Relaxed surfaces of Ru11Co5 (P4/mmm)

Miller indices refer to the conventional cell with roughly a = 5.3 Å, c = 7.4 Å. A slab's termination, or an adsorbate's site, needn't be the most stable one. Unless it was free, the lattice is the bulk crystal's, which may come from another functional.

A (101) slab (15 Co and 33 Ru atoms, net moment 7.9 μB), relaxed in r2SCAN with the first 16 atoms held:
48
Lattice="5.2317 0 0 0 9.0686 0 0 0 25.1287" pbc="T T F"
Co 0 1.523 11.506
Ru 2.616 1.523 11.506
Ru 1.32 3.802 11.528
Ru 3.912 3.802 11.528
Ru 0 6.058 11.506
Co 2.616 6.058 11.506
Ru 1.32 8.313 11.483
Ru 3.912 8.313 11.483
Ru 0 0.014 13.642
Co 2.616 0.014 13.642
Ru 1.32 2.306 13.645
Ru 3.912 2.306 13.645
Co 0 4.549 13.642
Co 2.616 4.549 13.642
Ru 1.32 6.791 13.639
Ru 3.912 6.791 13.639
Ru 1.304 2.266 7.249
Ru 3.928 2.266 7.249
Ru 0 0.028 7.268
Co 0 4.537 7.336
Ru 2.616 4.534 7.265
Ru 1.332 6.823 7.277
Ru 3.9 6.823 7.277
Co 2.616 9.063 7.343
Ru 1.3 0.762 9.334
Ru 3.932 0.762 9.334
Ru 1.331 5.345 9.329
Ru 3.9 5.345 9.329
Co 2.616 7.577 9.34
Ru 0 3.039 9.363
Co 2.616 3.058 9.378
Co 0 7.581 9.368
Ru 1.321 0.765 15.819
Ru 3.911 0.765 15.819
Ru 0 3.043 15.805
Co 2.616 3.004 15.782
Ru 1.301 5.285 15.794
Ru 3.931 5.285 15.794
Co 0 7.558 15.779
Ru 2.616 7.579 15.802
Co 0 1.516 17.822
Ru 0 6.052 17.849
Co 2.616 6.062 17.809
Co 2.616 1.546 17.851
Ru 1.329 3.79 17.888
Ru 3.903 3.79 17.888
Ru 1.331 8.349 17.903
Ru 3.901 8.349 17.903

A (201) slab (25 Co and 55 Ru atoms, net moment 11.2 μB), relaxed in r2SCAN with the first 28 atoms held:
80
Lattice="5.2317 0 0 0 15.7114 0 0 0 26.7748" pbc="T T F"
Co 0 0.879 11.53
Co 2.616 0.879 11.53
Ru 0 8.735 11.53
Co 2.616 8.735 11.53
Ru 1.32 14.434 12.143
Ru 3.912 14.434 12.143
Ru 1.32 6.57 12.165
Ru 3.912 6.57 12.165
Co 0 4.372 12.763
Ru 2.616 4.372 12.763
Ru 0 12.227 12.763
Co 2.616 12.227 12.763
Ru 1.32 2.173 13.362
Ru 3.912 2.173 13.362
Ru 1.32 10.021 13.384
Ru 3.912 10.021 13.384
Ru 0 0.008 13.997
Co 2.616 0.008 13.997
Co 0 7.864 13.997
Co 2.616 7.864 13.997
Ru 1.32 5.707 14.61
Ru 3.912 5.707 14.61
Ru 1.32 13.555 14.632
Ru 3.912 13.555 14.632
Ru 0 3.501 15.23
Co 2.616 3.501 15.23
Co 0 11.356 15.23
Ru 2.616 11.356 15.23
Ru 1.338 0.364 7.281
Ru 3.894 0.364 7.281
Ru 0 13.997 7.909
Co 0 6.044 8.001
Ru 2.616 6.076 7.971
Co 2.616 13.984 7.951
Ru 1.344 3.917 8.492
Ru 3.888 3.917 8.492
Ru 1.329 11.76 8.472
Ru 3.903 11.76 8.472
Ru 0 1.761 8.898
Co 2.616 1.715 9.129
Co 0 9.623 9.14
Co 2.616 9.596 9.119
Ru 1.323 7.482 9.609
Ru 3.909 7.482 9.609
Ru 1.297 15.29 9.677
Ru 3.935 15.29 9.677
Ru 0 5.217 10.311
Co 2.616 5.245 10.312
Co 0 13.078 10.305
Ru 2.616 13.086 10.285
Ru 1.308 3.023 10.897
Ru 3.924 3.023 10.897
Ru 1.323 10.896 10.861
Ru 3.909 10.896 10.861
Ru 1.33 1.292 15.905
Ru 3.901 1.292 15.905
Ru 1.315 9.166 15.863
Ru 3.917 9.166 15.863
Ru 0 7.025 16.474
Co 2.616 6.992 16.459
Co 0 14.843 16.46
Co 2.616 14.842 16.498
Ru 1.296 12.69 17.101
Ru 3.935 12.69 17.101
Ru 1.312 4.781 17.151
Ru 3.919 4.781 17.151
Co 0 2.618 17.606
Co 2.616 10.533 17.629
Ru 2.616 2.642 17.667
Ru 0 10.483 17.806
Ru 1.328 0.432 18.267
Ru 3.904 0.432 18.267
Ru 1.348 8.326 18.285
Ru 3.883 8.326 18.285
Co 2.616 6.192 18.718
Co 0 6.208 18.766
Co 2.616 13.974 18.813
Ru 0 13.935 18.893
Ru 1.338 11.858 19.475
Ru 3.893 11.858 19.475

A (100) slab (10 Co and 22 Ru atoms, net moment 6.9 μB), relaxed in r2SCAN with the first 12 atoms held:
32
Lattice="5.2317 0 0 0 7.4074 0 0 0 24.8833" pbc="T T F"
Ru 0 0 11.122
Co 2.616 0 11.122
Ru 0 3.704 11.122
Co 2.616 3.704 11.122
Ru 1.32 1.874 12.442
Ru 3.912 1.874 12.442
Ru 1.32 5.533 12.442
Ru 3.912 5.533 12.442
Co 0 0 13.738
Ru 2.616 0 13.738
Co 0 3.704 13.738
Co 2.616 3.704 13.738
Ru 1.309 5.518 7.291
Ru 3.923 5.518 7.291
Ru 2.616 7.363 8.53
Co 0 3.74 8.593
Co 2.616 3.747 8.555
Co 0 7.372 8.593
Ru 1.33 1.876 9.737
Ru 3.902 1.876 9.737
Ru 1.328 5.552 9.778
Ru 3.903 5.552 9.778
Ru 1.283 1.865 15.078
Ru 3.949 1.865 15.078
Ru 1.321 5.545 15.117
Ru 3.911 5.545 15.117
Co 2.616 3.684 16.231
Co 2.616 0.048 16.253
Ru 0 0.062 16.323
Ru 0 3.657 16.338
Ru 1.331 1.862 17.582
Ru 3.901 1.862 17.582

A (102) slab (20 Co and 44 Ru atoms, net moment 7.6 μB), relaxed in r2SCAN with the first 24 atoms held:
64
Lattice="5.2317 0 0 0 12.8199 0 0 0 25.767" pbc="T T F"
Ru 1.32 4.286 11.013
Ru 3.912 4.286 11.013
Ru 1.32 10.67 10.977
Ru 3.912 10.67 10.977
Ru 0 0.01 11.744
Co 2.616 0.01 11.744
Ru 0 6.42 11.744
Co 2.616 6.42 11.744
Ru 1.32 2.17 12.511
Ru 3.912 2.17 12.511
Ru 1.32 8.554 12.475
Ru 3.912 8.554 12.475
Co 0 4.285 13.256
Co 2.616 4.285 13.256
Co 0 10.695 13.256
Ru 2.616 10.695 13.256
Ru 1.32 0.016 14.036
Ru 3.912 0.016 14.036
Ru 1.32 6.4 14
Ru 3.912 6.4 14
Ru 0 2.15 14.767
Co 2.616 2.15 14.767
Ru 0 8.56 14.767
Co 2.616 8.56 14.767
Co 2.616 0.001 7.312
Ru 2.616 6.41 7.29
Co 0 0.118 7.36
Co 0 6.513 7.364
Ru 1.342 2.174 7.992
Ru 3.89 2.174 7.992
Ru 1.344 8.567 8.058
Ru 3.888 8.567 8.058
Ru 0 4.279 8.74
Ru 0 10.688 8.726
Co 2.616 10.719 8.749
Co 2.616 4.324 8.78
Ru 1.32 0.023 9.449
Ru 3.911 0.023 9.449
Ru 1.329 6.459 9.468
Ru 3.903 6.459 9.468
Ru 2.616 2.153 10.203
Co 2.616 8.563 10.229
Co 0 2.149 10.256
Co 0 8.566 10.266
Ru 1.313 4.29 15.484
Ru 3.918 4.29 15.484
Ru 1.307 10.707 15.53
Ru 3.924 10.707 15.53
Co 0 6.42 16.25
Ru 2.616 6.417 16.29
Co 0 12.813 16.251
Co 2.616 12.814 16.254
Ru 1.326 2.123 17.084
Ru 3.906 2.123 17.084
Ru 1.299 8.558 17.137
Ru 3.933 8.558 17.137
Ru 0 4.285 17.667
Co 2.616 4.29 17.654
Ru 0 10.737 17.704
Co 2.616 10.745 17.671
Ru 1.333 0.047 18.402
Ru 3.899 0.047 18.402
Ru 1.303 6.432 18.466
Ru 3.928 6.432 18.466
